Relaxed structures from a DFT study of an adatom of H on free-standing monolayer SnS (puckered)

They can include metastable forms and reference structures, such as a clean host or a free molecule. Learned potentials proposed many of the starting structures, and made any amorphous part.

A slab (HS50Sn50, net moment 1 μB), relaxed in HSE06:
101
Lattice="19.8228 0 0 0 22.1929 0 0 0 19" pbc="T T F"
Sn 0 22.081 7.809
Sn 7.95 4.434 7.925
Sn 11.874 4.434 7.925
Sn 0 4.5 7.942
Sn 4.018 4.462 7.889
Sn 15.805 4.463 7.889
Sn 0 8.868 7.861
Sn 4.004 8.872 7.878
Sn 7.961 8.876 7.896
Sn 11.863 8.877 7.897
Sn 15.819 8.872 7.879
Sn 0 13.268 7.862
Sn 4.001 13.285 7.877
Sn 7.953 13.317 7.909
Sn 11.871 13.317 7.91
Sn 15.821 13.285 7.878
Sn -0.002 17.661 7.89
Sn 3.98 17.721 7.919
Sn 15.842 17.721 7.92
Sn 7.935 17.78 7.948
Sn 11.889 17.78 7.949
Sn 7.938 0 7.952
Sn 11.885 0.001 7.952
Sn 3.969 0.055 7.987
Sn 15.853 0.056 7.989
S 1.995 11.545 8.237
S 17.828 11.545 8.237
S 5.959 2.677 8.312
S 9.912 2.659 8.321
S 13.864 2.676 8.312
S 1.997 2.764 8.336
S 17.826 2.766 8.339
S 1.995 7.135 8.251
S 5.962 7.112 8.277
S 9.911 7.094 8.283
S 13.861 7.113 8.278
S 17.828 7.135 8.252
S 5.978 11.546 8.264
S 9.911 11.535 8.284
S 13.845 11.545 8.264
S 1.997 15.96 8.258
S 5.947 15.998 8.297
S 9.912 16.031 8.31
S 13.876 15.997 8.299
S 17.824 15.959 8.258
S 9.911 20.421 8.326
S 1.957 20.455 8.322
S 5.912 20.47 8.33
S 13.911 20.47 8.331
S 17.865 20.454 8.322
S 0 0.827 10.316
S 3.96 4.926 10.418
S 7.929 4.918 10.444
S 11.893 4.918 10.444
S 15.863 4.926 10.418
S 0 9.324 10.386
S 3.97 9.345 10.399
S 7.929 9.328 10.422
S 11.893 9.328 10.423
S 15.854 9.344 10.4
S 0 13.728 10.388
S 3.97 13.731 10.404
S 15.853 13.731 10.405
S 7.932 13.785 10.432
S 11.89 13.785 10.432
S -0.001 18.098 10.423
S 3.962 0.53 10.506
S 7.931 0.456 10.477
S 11.891 0.457 10.477
S 15.861 0.532 10.508
S 0.001 4.964 10.461
S 3.928 18.19 10.454
S 7.901 18.239 10.471
S 11.921 18.239 10.472
S 15.895 18.191 10.456
Sn 5.981 2.231 10.841
Sn 9.911 2.198 10.843
Sn 13.84 2.231 10.841
Sn 1.981 6.748 10.78
Sn 5.968 6.685 10.8
Sn 9.911 6.655 10.811
Sn 13.855 6.684 10.8
Sn 17.843 6.747 10.781
Sn 1.979 11.101 10.761
Sn 5.944 11.086 10.788
Sn 9.911 11.062 10.807
Sn 13.879 11.085 10.788
Sn 17.845 11.1 10.761
Sn 1.977 15.481 10.782
Sn 5.923 15.495 10.814
Sn 9.911 15.517 10.826
Sn 13.899 15.495 10.815
Sn 17.847 15.481 10.782
Sn 1.951 19.874 10.815
Sn 17.871 19.875 10.815
Sn 5.913 19.974 10.842
Sn 9.911 19.957 10.85
Sn 13.909 19.974 10.843
Sn 2.215 2.52 10.864
Sn 17.61 2.52 10.866
H -0.002 21.984 11.191

A slab (HS50Sn50, charge -1), relaxed in HSE06:
101
Lattice="19.8228 0 0 0 22.1929 0 0 0 19" pbc="T T F"
Sn 15.944 4.299 6.988
Sn 19.738 4.299 6.988
Sn 3.952 8.889 7.022
Sn 7.929 8.861 7.032
Sn 11.907 8.889 7.022
Sn 15.872 8.856 7.008
Sn 19.809 8.855 7.008
Sn -0.002 13.36 7.04
Sn 3.966 13.35 7.039
Sn 7.929 13.357 7.038
Sn 11.892 13.35 7.039
Sn 15.86 13.36 7.04
Sn 3.942 0.003 7.12
Sn 7.929 0.004 7.111
Sn 11.917 0.002 7.12
Sn 3.912 4.387 7.064
Sn 7.929 4.439 7.064
Sn 11.946 4.387 7.064
Sn 0.009 17.821 7.102
Sn 3.966 17.805 7.087
Sn 7.929 17.788 7.087
Sn 11.892 17.805 7.086
Sn 15.85 17.821 7.102
Sn 15.92 0.086 7.16
Sn 19.761 0.085 7.16
S 17.841 2.592 7.251
S 5.933 7.137 7.403
S 9.926 7.137 7.403
S 17.841 7.126 7.396
S 1.99 7.168 7.392
S 13.869 7.168 7.392
S 1.98 11.619 7.399
S 5.953 11.613 7.402
S 9.905 11.614 7.402
S 13.879 11.619 7.399
S 17.841 11.628 7.403
S 5.95 16.047 7.439
S 9.909 16.047 7.438
S 1.989 16.058 7.441
S 13.87 16.058 7.441
S 17.841 16.077 7.447
S 1.959 2.614 7.463
S 13.9 2.614 7.463
S 5.943 2.71 7.46
S 9.916 2.71 7.46
S 1.984 20.478 7.508
S 5.954 20.464 7.5
S 9.905 20.464 7.5
S 13.875 20.478 7.508
S 17.841 20.469 7.482
S 0.002 4.895 9.513
S 15.857 4.895 9.513
S 3.967 9.392 9.536
S 7.929 9.365 9.541
S 11.891 9.392 9.536
S 15.862 9.381 9.521
S 19.819 9.381 9.521
S 3.964 0.508 9.637
S 7.929 0.515 9.62
S 11.894 0.508 9.637
S 3.935 4.919 9.564
S 11.924 4.919 9.564
S 7.929 4.957 9.572
S 0.001 13.829 9.559
S 3.966 13.813 9.558
S 7.929 13.817 9.557
S 11.893 13.813 9.558
S 15.858 13.829 9.559
S 0.016 18.242 9.625
S 3.984 18.229 9.608
S 7.929 18.228 9.614
S 11.875 18.229 9.607
S 15.843 18.242 9.625
S 0.029 0.347 9.71
S 15.829 0.347 9.71
Sn 1.916 6.636 9.907
Sn 13.943 6.636 9.907
Sn 17.841 6.568 9.919
Sn 5.916 6.668 9.921
Sn 9.943 6.668 9.921
Sn 1.971 11.11 9.912
Sn 5.948 11.114 9.915
Sn 9.911 11.114 9.915
Sn 13.888 11.11 9.912
Sn 17.841 11.102 9.913
Sn 1.921 2.21 9.992
Sn 5.936 2.244 9.984
Sn 9.922 2.244 9.984
Sn 13.937 2.21 9.991
Sn 1.985 15.56 9.952
Sn 5.945 15.55 9.951
Sn 9.914 15.55 9.951
Sn 13.873 15.56 9.952
Sn 17.841 15.563 9.955
Sn 1.98 19.989 10.022
Sn 5.946 19.963 10.007
Sn 9.913 19.963 10.007
Sn 13.878 19.989 10.022
Sn 17.841 20.009 10.016
Sn 17.84 1.677 10.799
H 17.841 0.33 12.012

A slab (HS50Sn50, charge -1), relaxed in HSE06:
101
Lattice="19.8228 0 0 0 22.1929 0 0 0 19" pbc="T T F"
Sn 0.014 13.3 7.622
Sn 3.979 13.294 7.575
Sn 7.916 13.295 7.575
Sn 11.881 13.301 7.622
Sn 15.858 13.31 7.649
Sn 3.969 17.724 7.578
Sn 7.924 17.725 7.579
Sn 11.897 17.775 7.664
Sn 15.858 17.804 7.725
Sn 19.82 17.775 7.662
Sn 3.967 0.018 7.815
Sn 7.927 0.017 7.816
Sn 3.957 8.777 7.78
Sn 7.938 8.776 7.78
Sn 0.028 8.852 7.776
Sn 11.866 8.852 7.776
Sn 15.859 8.884 7.804
S 5.946 15.956 7.91
Sn 0.017 22.174 7.924
Sn 11.876 22.173 7.927
Sn 15.858 0.021 8.05
Sn 3.912 4.41 7.989
Sn 7.984 4.408 7.989
S 1.992 11.576 8.022
S 5.947 11.558 7.995
S 9.902 11.577 8.022
S 1.967 16.011 7.957
S 9.926 16.012 7.957
S 13.879 16.036 8.027
S 17.838 16.036 8.026
S 13.876 11.581 8.054
S 17.842 11.581 8.054
S 2.029 20.415 8.076
S 9.864 20.413 8.079
S 5.947 20.477 8.088
Sn 12.005 4.371 8.157
Sn 15.858 4.408 8.168
Sn 19.713 4.373 8.157
S 5.948 7.06 8.238
S 13.885 20.433 8.241
S 17.832 20.434 8.24
S 5.947 2.704 8.319
S 1.969 7.082 8.271
S 9.926 7.081 8.271
S 13.852 7.2 8.275
S 17.866 7.2 8.275
S 1.916 2.68 8.421
S 9.979 2.679 8.422
S 13.973 2.668 8.756
S 17.744 2.669 8.755
S 0.016 13.815 10.126
S 3.972 13.816 10.076
S 7.921 13.817 10.075
S 11.878 13.815 10.126
S 3.994 18.121 10.089
S 7.898 18.119 10.089
S 3.98 9.425 10.247
S 7.915 9.425 10.246
S 15.859 13.822 10.158
S 0.047 18.166 10.189
S 11.848 18.165 10.191
S 0.038 9.478 10.259
S 11.856 9.478 10.259
S 15.859 9.483 10.294
S 15.859 18.15 10.262
S 0.143 0.155 10.437
S 11.75 0.152 10.439
S 3.992 0.381 10.363
S 7.901 0.381 10.363
S 3.962 4.933 10.491
S 7.934 4.932 10.49
Sn 5.947 11.179 10.538
Sn 2.011 15.561 10.487
Sn 5.947 15.583 10.451
Sn 9.883 15.561 10.487
Sn 13.86 15.551 10.54
Sn 17.856 15.551 10.539
S 15.859 0.114 10.632
S 11.92 5.04 10.611
S 19.798 5.04 10.612
S 15.859 5.307 10.56
Sn 2.025 11.205 10.563
Sn 9.87 11.205 10.563
Sn 13.848 11.214 10.592
Sn 17.869 11.214 10.593
Sn 5.946 19.817 10.576
Sn 1.985 19.953 10.603
Sn 9.908 19.951 10.606
Sn 13.843 19.857 10.734
Sn 17.875 19.857 10.733
Sn 5.948 2.125 10.802
Sn 1.994 6.709 10.82
Sn 5.948 6.666 10.78
Sn 9.901 6.709 10.82
Sn 13.837 6.921 10.834
Sn 17.881 6.921 10.834
Sn 1.945 1.985 10.885
Sn 9.949 1.983 10.887
Sn 14.109 2.011 11.227
Sn 17.611 2.01 11.226
H 15.859 2.848 11.425

A slab (HS50Sn50, charge +1), relaxed in rev-vdW-DF2:
101
Lattice="20.2639 0 0 0 21.2164 0 0 0 19" pbc="T T F"
Sn 8.11 0.053 7.846
Sn 12.163 0.052 7.835
Sn 8.123 4.301 7.832
Sn 12.159 4.294 7.816
Sn 16.197 4.324 7.794
Sn 0.003 8.543 7.818
Sn 4.058 8.538 7.833
Sn 8.104 8.526 7.813
Sn 12.156 8.539 7.802
Sn 16.209 8.544 7.809
Sn 0.008 12.764 7.821
Sn 4.059 12.776 7.83
Sn 8.102 12.781 7.828
Sn 12.146 12.775 7.817
Sn 16.209 12.769 7.82
Sn 12.155 17.043 7.848
Sn 16.201 16.998 7.832
Sn 20.256 21.206 7.791
Sn 4.061 0.13 7.919
Sn 16.208 0.107 7.891
Sn 0.014 4.325 7.903
Sn 4.056 4.296 7.853
Sn 0.004 16.986 7.853
Sn 4.064 17.023 7.852
Sn 8.106 17.045 7.853
S 10.141 2.494 8.231
S 14.185 2.503 8.224
S 2.036 6.744 8.235
S 6.069 6.717 8.229
S 10.13 6.744 8.207
S 14.181 6.75 8.211
S 18.237 6.749 8.216
S 2.034 10.976 8.219
S 6.088 10.985 8.219
S 10.119 10.982 8.212
S 14.17 10.987 8.203
S 18.243 10.977 8.211
S 2.039 15.224 8.238
S 6.066 15.247 8.246
S 14.194 15.235 8.234
S 18.232 15.213 8.228
S 10.13 15.253 8.227
S 10.134 19.469 8.241
S 14.209 19.489 8.24
S 6.091 2.51 8.257
S 18.223 2.553 8.259
S 2.004 19.507 8.25
S 6.058 19.506 8.264
S 18.265 19.495 8.277
S 2.011 2.508 8.399
S 8.134 0.377 10.424
S 12.166 0.37 10.412
S 0.047 0.73 10.373
S 4.06 4.648 10.425
S 8.128 4.636 10.405
S 12.159 4.637 10.387
S 16.202 4.656 10.372
S 8.098 8.849 10.389
S 0.003 8.857 10.394
S 4.063 8.869 10.405
S 12.155 8.861 10.379
S 16.201 8.876 10.381
S 0.005 13.086 10.397
S 4.061 13.086 10.407
S 8.108 13.112 10.404
S 12.146 13.101 10.393
S 16.204 13.079 10.396
S 0 17.304 10.431
S 16.208 17.334 10.422
S 4.041 17.371 10.438
S 8.103 17.355 10.428
S 12.173 17.357 10.423
S 4.099 0.437 10.499
S 16.207 0.43 10.458
S 20.254 4.675 10.467
Sn 6.179 2.198 10.832
Sn 10.158 2.185 10.802
Sn 14.153 2.194 10.803
Sn 18.05 2.421 10.832
Sn 10.152 6.437 10.785
Sn 2.013 6.498 10.81
Sn 6.149 6.465 10.802
Sn 14.149 6.458 10.783
Sn 18.236 6.49 10.795
Sn 10.131 10.65 10.783
Sn 2.037 10.666 10.792
Sn 6.081 10.667 10.792
Sn 14.181 10.667 10.777
Sn 18.228 10.663 10.784
Sn 2.029 14.87 10.808
Sn 6.09 14.88 10.812
Sn 10.128 14.911 10.796
Sn 14.166 14.863 10.802
Sn 18.243 14.856 10.799
Sn 18.174 19.002 10.811
Sn 2.073 19.096 10.799
Sn 10.139 19.142 10.814
Sn 6.113 19.17 10.83
Sn 14.154 19.184 10.807
Sn 2.334 2.431 10.971
H 19.888 20.95 11.209

A slab (HS50Sn50, net moment 1 μB), relaxed in rev-vdW-DF2:
101
Lattice="20.2639 0 0 0 21.2164 0 0 0 19" pbc="T T F"
S 18.237 2.498 7.223
Sn 16.224 4.27 7.153
Sn 20.251 4.27 7.153
Sn 4.043 0.043 7.313
Sn 8.106 0.032 7.324
Sn 12.169 0.043 7.312
Sn 16.235 0.072 7.284
Sn 20.241 0.072 7.284
Sn 4.053 4.281 7.271
Sn 8.106 4.292 7.304
Sn 12.159 4.28 7.271
Sn -0.002 8.537 7.282
Sn 4.047 8.544 7.334
Sn 8.106 8.543 7.333
Sn 12.165 8.543 7.334
Sn 16.214 8.537 7.282
Sn 0.001 12.787 7.336
Sn 16.211 12.787 7.337
Sn 0.003 17.026 7.335
Sn 16.209 17.026 7.335
Sn 4.052 12.79 7.359
Sn 8.106 12.785 7.388
Sn 12.16 12.79 7.359
Sn 4.052 17.031 7.366
Sn 8.106 17.034 7.369
Sn 12.16 17.031 7.366
S 2.03 2.48 7.631
S 14.182 2.48 7.632
S 18.238 6.728 7.619
S 6.079 2.495 7.678
S 10.132 2.495 7.678
S 2.022 6.741 7.654
S 6.077 6.746 7.689
S 10.135 6.745 7.689
S 14.19 6.74 7.655
S 2.03 10.988 7.712
S 6.08 10.982 7.738
S 10.132 10.982 7.739
S 14.182 10.988 7.712
S 18.238 10.989 7.694
S 2.031 15.226 7.731
S 14.18 15.226 7.731
S 18.238 15.228 7.714
S 2.007 19.485 7.712
S 6.08 19.458 7.722
S 10.131 19.458 7.722
S 14.204 19.484 7.711
S 18.238 19.466 7.676
S 6.075 15.233 7.753
S 10.137 15.232 7.753
S 16.295 4.505 9.763
S 20.181 4.506 9.762
S 4.034 4.612 9.841
S 12.178 4.612 9.841
S 4.043 0.386 9.876
S 8.106 0.384 9.888
S 12.168 0.386 9.876
S 16.282 0.463 9.862
S 20.193 0.464 9.862
S 8.106 4.616 9.872
S 4.03 8.827 9.912
S 8.106 8.838 9.911
S 12.182 8.827 9.912
S 16.219 8.839 9.856
S 20.257 8.839 9.856
S 4.049 13.096 9.932
S 12.163 13.097 9.932
S 16.216 13.101 9.907
S 20.26 13.101 9.907
S 4.034 17.373 9.936
S 8.106 17.36 9.938
S 12.178 17.373 9.936
S 16.215 17.361 9.901
S 20.26 17.361 9.901
Sn 18.237 2.247 10.044
S 8.106 13.1 9.959
Sn 2.013 2.21 10.215
Sn 6.072 2.175 10.25
Sn 10.14 2.175 10.249
Sn 14.198 2.209 10.216
Sn 1.983 6.36 10.205
Sn 14.229 6.359 10.205
Sn 18.238 6.36 10.188
Sn 6.074 6.405 10.252
Sn 10.138 6.404 10.252
Sn 2.007 10.634 10.275
Sn 6.066 10.627 10.298
Sn 10.146 10.627 10.298
Sn 14.205 10.634 10.275
Sn 18.238 10.633 10.257
Sn 2.019 14.894 10.298
Sn 6.076 14.895 10.317
Sn 10.136 14.895 10.317
Sn 14.192 14.894 10.298
Sn 18.238 14.903 10.282
Sn 2.018 19.16 10.278
Sn 6.077 19.164 10.294
Sn 10.134 19.164 10.293
Sn 14.194 19.16 10.277
Sn 18.238 19.174 10.254
H 18.237 2.357 11.847

A slab (HS50Sn50, charge -1), relaxed in rev-vdW-DF2:
101
Lattice="20.2639 0 0 0 21.2164 0 0 0 19" pbc="T T F"
Sn 4.078 12.744 7.53
Sn 8.08 12.744 7.531
Sn 0.025 12.757 7.577
Sn 12.133 12.758 7.577
Sn 16.211 12.773 7.602
Sn 0.005 17.029 7.622
Sn 4.059 17.012 7.558
Sn 8.099 17.013 7.559
Sn 12.153 17.03 7.623
Sn 0.022 8.503 7.676
Sn 4.036 8.451 7.701
Sn 8.122 8.451 7.702
Sn 12.136 8.503 7.676
Sn 16.211 8.528 7.724
Sn 16.211 17.047 7.678
Sn 12.16 0.037 7.848
Sn 20.261 0.037 7.847
Sn 4.047 0.086 7.758
Sn 8.11 0.086 7.758
Sn 16.211 0.068 7.929
Sn 4.005 4.271 7.852
Sn 8.153 4.271 7.853
S 6.079 10.929 7.942
S 2.029 15.226 7.929
S 6.078 15.194 7.891
S 10.129 15.227 7.929
Sn 12.277 4.234 8.023
Sn 20.145 4.235 8.022
Sn 16.211 4.259 7.991
S 2.048 10.975 7.973
S 10.109 10.975 7.973
S 14.175 10.988 7.993
S 18.246 10.987 7.993
S 14.183 15.23 7.986
S 18.238 15.23 7.985
S 2.045 19.456 8.04
S 6.079 19.52 8.039
S 10.112 19.455 8.041
S 6.079 6.669 8.121
S 6.079 2.489 8.191
S 1.998 6.664 8.16
S 10.16 6.664 8.161
S 14.151 6.794 8.18
S 18.271 6.794 8.179
S 14.189 19.445 8.181
S 18.232 19.445 8.181
S 1.963 2.484 8.265
S 10.195 2.484 8.266
S 14.306 2.466 8.631
S 18.115 2.466 8.63
S 0.03 13.115 10.131
S 4.073 13.109 10.077
S 8.084 13.109 10.078
S 12.128 13.115 10.132
S 4.089 17.274 10.112
S 8.068 17.273 10.112
S 4.067 8.892 10.232
S 8.091 8.892 10.232
S 0.05 8.958 10.216
S 12.108 8.958 10.217
S 16.211 13.111 10.163
S 0.046 17.265 10.191
S 12.112 17.266 10.192
S 4.055 0.328 10.341
S 8.102 0.328 10.341
S 16.211 8.982 10.264
S 16.211 17.253 10.258
S 0.114 0.141 10.402
S 12.042 0.139 10.403
S 4.048 4.616 10.409
S 8.11 4.616 10.41
S 16.211 5.021 10.438
S 16.211 0.026 10.536
S 12.192 4.684 10.547
S 20.229 4.683 10.546
Sn 6.079 10.704 10.531
Sn 2.067 14.915 10.503
Sn 6.079 14.941 10.477
Sn 10.091 14.916 10.504
Sn 14.166 14.896 10.548
Sn 18.255 14.896 10.548
Sn 2.071 10.73 10.557
Sn 10.087 10.73 10.557
Sn 14.148 10.749 10.572
Sn 18.274 10.749 10.571
Sn 6.079 19.045 10.584
Sn 2.005 19.143 10.617
Sn 10.152 19.143 10.618
Sn 6.079 2.133 10.739
Sn 2.007 6.429 10.747
Sn 6.079 6.414 10.703
Sn 10.151 6.429 10.748
Sn 14.153 19.015 10.726
Sn 18.27 19.015 10.725
Sn 1.986 2.044 10.803
Sn 10.172 2.042 10.804
Sn 14.158 6.629 10.778
Sn 18.264 6.63 10.777
Sn 14.415 1.965 11.166
Sn 18.009 1.964 11.165
H 16.211 2.692 11.47
